Relaxed structures from a DFT study of W on Al's site at the top of the slip by [001] on (110) in RuAl (Pm-3m)

They can include metastable forms and reference structures, such as a clean host or a free molecule. Learned potentials proposed many of the starting structures, and made any amorphous part.

A guest at one site (Al59Ru60W, net moment 3.5 μB), relaxed in r2SCAN with the slip held:
120
Lattice="0 8.4377 0 -8.9495 0 0 -1.4916 0 21.4073" pbc="T T T"
Al -7.458 0 1.012
Al -4.482 0 1.006
Al -1.486 0 1.005
Ru -8.948 2.11 1.039
Ru -5.968 2.111 1.04
Ru -2.982 2.109 1.04
Al -7.458 4.219 1.017
Al -4.477 4.219 1.017
Al -1.49 4.219 1.017
Ru -8.948 6.327 1.039
Ru -5.968 6.327 1.04
Ru -2.982 6.328 1.04
Ru -8.949 0 3.11
Ru -5.967 0 3.11
Ru -2.984 0 3.093
Ru -8.948 4.219 3.121
Ru -5.967 4.219 3.121
Ru -2.983 4.219 3.116
Al -7.458 2.111 3.165
Al -4.478 2.112 3.157
Al -1.488 2.112 3.158
Al -7.458 6.327 3.165
Al -4.478 6.326 3.157
Al -1.488 6.326 3.158
Al -7.458 0 5.202
Al -4.455 0 5.186
Al -1.513 0 5.184
Al -7.457 4.219 5.224
Al -4.481 4.219 5.221
Al -1.486 4.219 5.22
Ru -8.953 2.099 5.278
Ru -5.962 2.098 5.277
Ru -2.984 2.113 5.26
Ru -8.953 6.339 5.278
Ru -5.962 6.339 5.277
Ru -2.984 6.325 5.26
Ru -8.95 0 7.344
Ru -5.967 0 7.346
Ru -2.982 0 7.326
Ru -8.955 4.219 7.349
Ru -2.983 4.219 7.326
Al -4.456 2.119 7.381
Al -1.511 2.118 7.38
Al -7.458 2.15 7.363
Ru -5.959 4.219 7.352
Al -7.458 6.287 7.363
Al -4.456 6.319 7.381
Al -1.511 6.319 7.38
W -7.459 0 9.322
Al -4.437 0 9.316
Al -1.528 0 9.316
Al -7.459 4.219 9.315
Al -4.443 4.219 9.304
Al -1.521 4.219 9.301
Ru -8.955 2.099 9.599
Ru -5.963 2.096 9.603
Ru -2.982 2.11 9.627
Ru -8.955 6.339 9.599
Ru -5.963 6.342 9.603
Ru -2.982 6.327 9.627
Ru -1.529 4.219 11.744
Ru -7.457 0 11.786
Ru -4.477 0 11.755
Ru -1.493 0 11.756
Ru -7.456 4.219 11.76
Ru -4.435 4.219 11.75
Al -8.973 2.131 12.062
Al -5.943 2.132 12.064
Al -2.984 2.097 12.069
Al -8.973 6.307 12.062
Al -5.943 6.306 12.064
Al -2.984 6.341 12.069
Al -8.965 0 13.989
Al -5.95 0 13.99
Al -2.984 0 13.98
Ru -7.459 2.109 14.016
Ru -4.473 2.111 14.038
Ru -1.494 2.11 14.036
Al -8.954 4.219 13.966
Al -5.964 4.219 13.966
Al -2.98 4.219 13.991
Ru -7.459 6.329 14.016
Ru -4.473 6.327 14.038
Ru -1.494 6.328 14.036
Ru -7.459 0 16.092
Ru -4.473 0 16.101
Ru -1.493 0 16.101
Al -8.946 2.109 16.138
Al -5.97 2.108 16.138
Al -2.982 2.111 16.147
Ru -7.457 4.219 16.087
Ru -4.479 4.219 16.096
Ru -1.488 4.219 16.098
Al -8.946 6.328 16.138
Al -5.97 6.329 16.138
Al -2.982 6.327 16.147
Al -8.947 0 18.2
Al -5.969 0 18.201
Al -2.984 0 18.206
Ru -7.458 2.11 18.241
Ru -4.476 2.11 18.244
Ru -1.489 2.11 18.244
Al -8.946 4.219 18.201
Al -5.97 4.219 18.202
Al -2.984 4.219 18.202
Ru -7.458 6.327 18.241
Ru -4.476 6.328 18.244
Ru -1.489 6.328 18.244
Ru -7.46 0 20.316
Ru -4.476 0 20.317
Ru -1.489 0 20.316
Al -8.948 2.11 20.345
Al -5.968 2.11 20.346
Al -2.982 2.109 20.344
Ru -7.459 4.219 20.319
Ru -4.476 4.219 20.32
Ru -1.491 4.219 20.319
Al -8.948 6.328 20.345
Al -5.968 6.328 20.346
Al -2.982 6.328 20.344

A guest at one site (Al59Ru60W, net moment 4.3 μB), relaxed in r2SCAN with the slip held:
120
Lattice="0 8.4377 0 -8.9495 0 0 -1.4916 0 21.4073" pbc="T T T"
Al -7.459 0 1.022
Al -4.476 -0.001 1.017
Ru -8.949 2.109 1.026
Ru -5.966 2.109 1.027
Ru -2.983 2.109 1.014
Al -7.459 4.219 1.022
Al -4.476 4.22 1.017
Al -1.49 4.22 1.017
Ru -8.948 6.328 1.039
Ru -5.967 6.328 1.04
Ru -2.983 6.328 1.039
Al -1.49 8.437 1.017
Ru -8.952 0.007 3.126
Ru -5.964 0.007 3.126
Al -7.459 2.109 3.134
Al -4.454 2.109 3.122
Al -1.512 2.109 3.123
Ru -8.952 4.212 3.126
Ru -5.964 4.212 3.126
Ru -2.983 4.224 3.115
Ru -2.983 8.432 3.115
Al -7.458 6.328 3.16
Al -4.48 6.328 3.161
Al -1.485 6.328 3.16
Al -7.458 4.239 5.213
Al -4.467 4.223 5.222
Al -1.5 4.223 5.222
Al -7.458 8.418 5.213
Al -4.467 8.433 5.222
Al -1.5 8.434 5.222
Ru -8.952 2.109 5.257
Ru -5.963 2.109 5.255
Ru -2.983 2.109 5.258
Ru -8.954 6.328 5.282
Ru -5.961 6.328 5.282
Ru -2.983 6.328 5.263
Ru -2.983 0.001 7.34
W -7.456 2.109 7.345
Ru -8.95 4.221 7.35
Ru -2.983 4.218 7.34
Ru -8.95 8.436 7.35
Al -4.453 2.109 7.387
Al -1.514 2.109 7.386
Ru -5.964 4.221 7.35
Al -7.459 6.328 7.389
Al -4.445 6.328 7.39
Al -1.523 6.328 7.389
Ru -5.964 8.436 7.35
Al -7.459 4.227 9.335
Al -4.457 4.223 9.319
Al -1.507 4.222 9.318
Al -7.459 8.429 9.335
Al -4.457 8.434 9.319
Al -1.507 8.435 9.318
Ru -8.97 2.109 9.588
Ru -5.944 2.109 9.592
Ru -2.982 2.109 9.623
Ru -8.958 6.328 9.604
Ru -5.965 6.328 9.605
Ru -2.981 6.328 9.623
Ru -4.466 0.001 11.758
Ru -1.503 0 11.756
Ru -7.454 4.225 11.764
Ru -4.466 4.218 11.758
Ru -1.503 4.219 11.756
Ru -7.454 8.432 11.764
Al -8.951 2.109 12.053
Al -5.967 2.109 12.055
Al -2.983 2.109 12.064
Al -8.956 6.328 12.059
Al -5.96 6.328 12.06
Al -2.984 6.328 12.067
Al -5.965 0 13.977
Al -2.982 0.002 13.984
Ru -7.459 2.109 14.023
Ru -4.477 2.109 14.027
Ru -1.49 2.109 14.028
Al -8.95 4.22 13.974
Al -5.965 4.219 13.977
Al -2.982 4.217 13.984
Ru -7.459 6.328 14.027
Ru -4.475 6.328 14.033
Ru -1.493 6.328 14.033
Al -8.95 8.436 13.974
Ru -7.458 0 16.094
Ru -4.477 -0.001 16.096
Ru -1.489 0 16.096
Al -8.948 2.109 16.135
Al -5.968 2.109 16.134
Al -2.983 2.109 16.135
Ru -7.458 4.219 16.094
Ru -4.477 4.22 16.096
Ru -1.489 4.219 16.096
Al -8.949 6.328 16.138
Al -5.968 6.328 16.14
Al -2.983 6.328 16.143
Al -8.949 0.001 18.203
Al -5.968 0 18.203
Al -2.982 0 18.201
Ru -7.458 2.109 18.236
Ru -4.475 2.109 18.236
Ru -1.49 2.109 18.236
Al -8.949 4.218 18.203
Al -5.968 4.218 18.203
Al -2.982 4.219 18.201
Ru -7.459 6.328 18.242
Ru -4.476 6.328 18.244
Ru -1.491 6.328 18.243
Ru -7.459 -0.001 20.319
Ru -4.475 0 20.318
Ru -1.492 -0.001 20.318
Al -8.95 2.109 20.336
Al -5.97 2.109 20.331
Al -2.978 2.109 20.33
Ru -7.459 4.219 20.319
Ru -4.475 4.219 20.318
Ru -1.492 4.22 20.318
Al -8.949 6.328 20.345
Al -5.968 6.328 20.346
Al -2.981 6.328 20.346

A guest at one site (Al59Ru60W, net moment 4.9 μB), relaxed in r2SCAN with the slip held:
120
Lattice="0 8.4377 0 -8.9495 0 0 -1.4916 0 21.4073" pbc="T T T"
Al -7.459 0 1.004
Al -4.455 0 0.986
Al -1.511 0 0.989
Ru -8.952 2.103 1.038
Ru -5.963 2.103 1.038
Ru -2.983 2.114 1.029
Al -7.459 4.219 1.022
Al -4.481 4.219 1.019
Al -1.486 4.219 1.018
Ru -8.952 6.335 1.038
Ru -5.963 6.335 1.038
Ru -2.983 6.324 1.029
Ru -8.956 0 3.113
Ru -5.959 0 3.111
Ru -2.986 0 3.117
Al -7.458 2.132 3.137
Al -4.463 2.115 3.149
Al -1.503 2.113 3.148
Ru -8.958 4.219 3.136
Ru -5.96 4.219 3.135
Ru -2.982 4.219 3.114
Al -7.458 6.306 3.137
Al -4.463 6.323 3.149
Al -1.503 6.325 3.148
W -7.457 0 5.206
Al -4.465 0 5.231
Al -1.502 0 5.229
Al -7.458 4.219 5.225
Al -4.44 4.219 5.228
Al -1.526 4.219 5.229
Ru -8.954 2.111 5.266
Ru -5.961 2.111 5.265
Ru -2.984 2.099 5.271
Ru -8.954 6.327 5.266
Ru -5.961 6.327 5.265
Ru -2.984 6.338 5.271
Ru -8.95 4.219 7.331
Ru -5.963 4.219 7.33
Ru -8.952 0 7.358
Ru -5.964 0 7.359
Ru -2.98 0 7.351
Al -7.459 2.12 7.401
Al -4.469 2.112 7.396
Al -1.499 2.114 7.395
Ru -2.983 4.219 7.35
Al -7.459 6.318 7.401
Al -4.469 6.325 7.396
Al -1.499 6.324 7.395
Al -7.459 0 9.329
Al -4.453 0 9.334
Al -1.512 0 9.335
Al -7.456 4.219 9.304
Al -4.484 4.219 9.308
Al -1.482 4.219 9.308
Ru -8.952 2.105 9.614
Ru -5.966 2.103 9.614
Ru -2.983 2.12 9.62
Ru -8.952 6.333 9.614
Ru -5.966 6.335 9.614
Ru -2.983 6.318 9.62
Ru -7.459 4.219 11.745
Ru -7.453 0 11.763
Ru -4.481 0 11.766
Ru -1.484 0 11.765
Ru -4.468 4.219 11.751
Ru -1.499 4.219 11.751
Al -8.95 2.112 12.059
Al -5.967 2.113 12.059
Al -2.984 2.106 12.062
Al -8.95 6.325 12.059
Al -5.967 6.324 12.059
Al -2.984 6.332 12.062
Al -8.947 0 13.98
Al -5.967 0 13.981
Al -2.982 0 13.979
Ru -7.459 2.111 14.026
Ru -4.476 2.11 14.027
Ru -1.492 2.111 14.027
Al -8.95 4.219 13.972
Al -5.964 4.219 13.974
Al -2.983 4.219 13.979
Ru -7.459 6.326 14.026
Ru -4.476 6.328 14.027
Ru -1.492 6.327 14.027
Ru -7.458 0 16.093
Ru -4.475 0 16.093
Ru -1.491 0 16.093
Al -8.949 2.109 16.136
Al -5.967 2.11 16.136
Al -2.983 2.11 16.135
Ru -7.459 4.219 16.091
Ru -4.476 4.219 16.094
Ru -1.49 4.219 16.093
Al -8.949 6.329 16.136
Al -5.967 6.328 16.136
Al -2.983 6.328 16.135
Al -8.95 0 18.198
Al -5.971 0 18.192
Al -2.979 0 18.192
Ru -7.458 2.11 18.238
Ru -4.474 2.11 18.239
Ru -1.491 2.11 18.238
Al -8.949 4.219 18.199
Al -5.968 4.219 18.201
Al -2.982 4.219 18.201
Ru -7.458 6.328 18.238
Ru -4.474 6.328 18.239
Ru -1.491 6.328 18.238
Ru -7.458 0 20.31
Ru -4.474 0 20.297
Ru -1.493 0 20.31
Al -8.949 2.109 20.345
Al -5.968 2.111 20.34
Al -2.981 2.112 20.34
Ru -7.46 4.219 20.317
Ru -4.476 4.219 20.317
Ru -1.489 4.219 20.316
Al -8.949 6.329 20.345
Al -5.968 6.327 20.34
Al -2.981 6.326 20.34

A guest at one site (Al59Ru60W, net moment 4.9 μB), relaxed in r2SCAN with the slip held:
120
Lattice="0 8.4377 0 -8.9495 0 0 -1.4916 0 21.4073" pbc="T T T"
Ru -8.959 2.109 1.023
Ru -5.956 2.109 1.022
Ru -2.983 2.109 1.029
Al -7.458 4.231 1.007
Al -4.467 4.224 1.01
Al -1.5 4.224 1.01
Ru -5.964 6.328 1.05
Ru -2.983 6.328 1.032
Al -7.458 8.426 1.007
Al -4.467 8.432 1.01
Al -1.5 8.433 1.01
Ru -8.951 6.328 1.051
Ru -2.983 0.007 3.121
Ru -8.957 4.224 3.126
Ru -5.959 4.223 3.126
Ru -2.983 4.212 3.121
Ru -8.957 8.432 3.126
Ru -5.959 8.433 3.126
W -7.459 2.109 3.152
Al -4.463 2.109 3.157
Al -1.503 2.109 3.157
Al -7.457 6.328 3.161
Al -4.441 6.328 3.16
Al -1.525 6.328 3.16
Al -7.458 4.239 5.244
Al -4.464 4.222 5.238
Al -1.503 4.223 5.237
Al -7.458 8.418 5.244
Al -4.464 8.435 5.238
Al -1.503 8.433 5.237
Ru -8.954 2.109 5.273
Ru -5.962 2.109 5.273
Ru -2.982 2.109 5.276
Ru -8.955 6.328 5.26
Ru -5.96 6.328 5.26
Ru -2.984 6.328 5.278
Ru -8.951 0.008 7.339
Ru -5.963 0.009 7.34
Ru -8.951 4.21 7.339
Ru -5.963 4.21 7.34
Al -7.459 2.109 7.397
Al -4.459 2.109 7.416
Al -1.509 2.109 7.416
Ru -2.982 4.223 7.351
Al -7.458 6.328 7.382
Al -4.482 6.328 7.389
Al -1.486 6.328 7.388
Ru -2.982 8.433 7.351
Al -7.458 0.001 9.304
Al -7.458 4.218 9.304
Al -4.477 4.221 9.313
Al -1.488 4.222 9.312
Al -4.477 8.436 9.313
Al -1.488 8.435 9.312
Ru -8.95 2.109 9.619
Ru -5.97 2.109 9.621
Ru -2.982 2.109 9.627
Ru -8.942 6.328 9.616
Ru -5.972 6.328 9.616
Ru -2.984 6.328 9.619
Ru -7.458 -0.001 11.748
Ru -7.458 4.219 11.748
Ru -4.475 0 11.753
Ru -1.49 0.001 11.753
Ru -4.475 4.219 11.753
Ru -1.49 4.218 11.753
Al -8.949 2.109 12.057
Al -5.967 2.109 12.058
Al -2.983 2.109 12.063
Al -8.95 6.328 12.058
Al -5.967 6.328 12.058
Al -2.983 6.328 12.06
Al -8.948 0 13.973
Al -5.967 0 13.973
Al -2.982 0 13.974
Ru -7.459 2.109 14.023
Ru -4.476 2.109 14.024
Ru -1.49 2.109 14.024
Al -8.948 4.219 13.973
Al -5.967 4.219 13.973
Al -2.982 4.219 13.974
Ru -7.459 6.328 14.026
Ru -4.476 6.328 14.026
Ru -1.492 6.328 14.026
Ru -4.475 -0.001 16.091
Ru -1.491 0 16.091
Al -8.949 2.109 16.131
Al -5.971 2.109 16.126
Al -2.979 2.109 16.125
Ru -7.458 4.22 16.091
Ru -4.475 4.22 16.091
Ru -1.491 4.219 16.091
Al -8.95 6.328 16.134
Al -5.967 6.328 16.137
Al -2.982 6.328 16.137
Ru -7.458 8.437 16.091
Al -8.95 0.002 18.202
Ru -7.457 2.109 18.228
Ru -4.474 2.109 18.218
Ru -1.492 2.109 18.229
Al -8.95 4.217 18.202
Al -5.968 4.22 18.198
Al -2.982 4.221 18.199
Ru -7.46 6.328 18.238
Ru -4.475 6.328 18.24
Ru -1.49 6.328 18.239
Al -5.968 8.436 18.198
Al -2.982 8.436 18.199
Ru -7.457 0.005 20.319
Ru -1.492 0.005 20.319
Al -8.949 2.109 20.327
Al -5.949 2.109 20.311
Al -2.999 2.109 20.311
Ru -7.457 4.213 20.319
Ru -4.476 4.224 20.311
Ru -1.492 4.214 20.319
Al -8.949 6.328 20.346
Al -5.972 6.328 20.346
Al -2.977 6.328 20.346
Ru -4.476 8.433 20.311

A guest at one site (Al59Ru60W, net moment 4.8 μB), relaxed in r2SCAN with the slip held:
120
Lattice="0 8.4377 0 -8.9495 0 0 -1.4916 0 21.4073" pbc="T T T"
W -7.458 0 1.029
Al -4.463 0 1.019
Al -1.504 0 1.018
Ru -8.957 2.114 1.039
Ru -5.959 2.114 1.037
Ru -2.983 2.102 1.039
Al -7.458 4.219 1.018
Al -4.443 4.219 1.019
Al -1.525 4.219 1.018
Ru -8.957 6.323 1.039
Ru -5.959 6.323 1.037
Ru -2.983 6.336 1.039
Ru -8.961 0 3.14
Ru -5.956 0 3.14
Ru -2.982 0 3.129
Ru -8.952 4.219 3.113
Ru -5.964 4.219 3.114
Ru -2.983 4.219 3.129
Al -7.458 2.123 3.171
Al -4.466 2.115 3.167
Al -1.501 2.115 3.167
Al -7.458 6.315 3.171
Al -4.466 6.323 3.167
Al -1.501 6.322 3.167
Al -7.458 0 5.243
Al -7.457 4.219 5.228
Al -4.479 4.219 5.226
Al -1.487 4.219 5.225
Al -4.454 0 5.26
Al -1.511 0 5.26
Ru -8.951 2.104 5.268
Ru -5.965 2.103 5.268
Ru -2.983 2.114 5.276
Ru -8.951 6.334 5.268
Ru -5.965 6.335 5.268
Ru -2.983 6.323 5.276
Ru -8.948 0 7.349
Ru -5.966 0 7.349
Ru -8.95 4.219 7.338
Ru -5.964 4.219 7.339
Ru -2.982 4.219 7.34
Ru -2.983 0 7.36
Al -7.458 2.11 7.385
Al -4.476 2.11 7.391
Al -1.492 2.109 7.391
Al -7.458 6.327 7.385
Al -4.476 6.328 7.391
Al -1.492 6.328 7.391
Al -7.458 0 9.311
Al -4.479 0 9.316
Al -1.487 0 9.316
Al -7.458 4.219 9.304
Al -4.475 4.219 9.305
Al -1.491 4.219 9.306
Ru -8.948 2.111 9.615
Ru -5.968 2.111 9.617
Ru -2.984 2.111 9.617
Ru -8.948 6.327 9.615
Ru -5.968 6.327 9.617
Ru -2.984 6.327 9.617
Ru -7.456 0 11.75
Ru -7.458 4.219 11.746
Ru -4.474 4.219 11.747
Ru -1.493 4.219 11.748
Ru -4.477 0 11.752
Ru -1.488 0 11.752
Al -8.95 2.11 12.056
Al -5.967 2.111 12.057
Al -2.984 2.109 12.057
Al -8.95 6.327 12.056
Al -5.967 6.327 12.057
Al -2.984 6.329 12.057
Al -8.949 0 13.971
Al -5.97 0 13.966
Al -2.978 0 13.965
Ru -7.459 2.11 14.023
Ru -4.476 2.11 14.023
Ru -1.492 2.11 14.022
Al -8.95 4.219 13.97
Al -5.967 4.219 13.971
Al -2.981 4.219 13.972
Ru -7.459 6.327 14.023
Ru -4.476 6.328 14.023
Ru -1.492 6.328 14.022
Ru -7.458 0 16.084
Ru -4.474 0 16.074
Ru -1.492 0 16.084
Al -8.95 2.109 16.136
Al -5.968 2.111 16.132
Al -2.981 2.111 16.132
Ru -7.459 4.219 16.089
Ru -4.475 4.219 16.089
Ru -1.49 4.219 16.09
Al -8.95 6.329 16.136
Al -5.968 6.327 16.132
Al -2.981 6.326 16.132
Al -8.95 0 18.19
Al -5.953 0 18.172
Al -2.996 0 18.174
Ru -7.456 2.105 18.238
Ru -4.475 2.112 18.23
Ru -1.493 2.105 18.239
Al -8.95 4.219 18.202
Al -5.971 4.219 18.201
Al -2.979 4.219 18.201
Ru -7.456 6.333 18.238
Ru -4.475 6.326 18.23
Ru -1.493 6.333 18.239
Ru -7.451 0 20.311
Ru -4.477 0 20.311
Ru -1.497 0 20.313
Al -8.949 2.127 20.327
Al -5.957 2.114 20.334
Al -2.992 2.113 20.334
Ru -7.453 4.219 20.329
Ru -4.476 4.219 20.311
Ru -1.498 4.219 20.329
Al -8.949 6.311 20.327
Al -5.957 6.324 20.334
Al -2.992 6.325 20.334
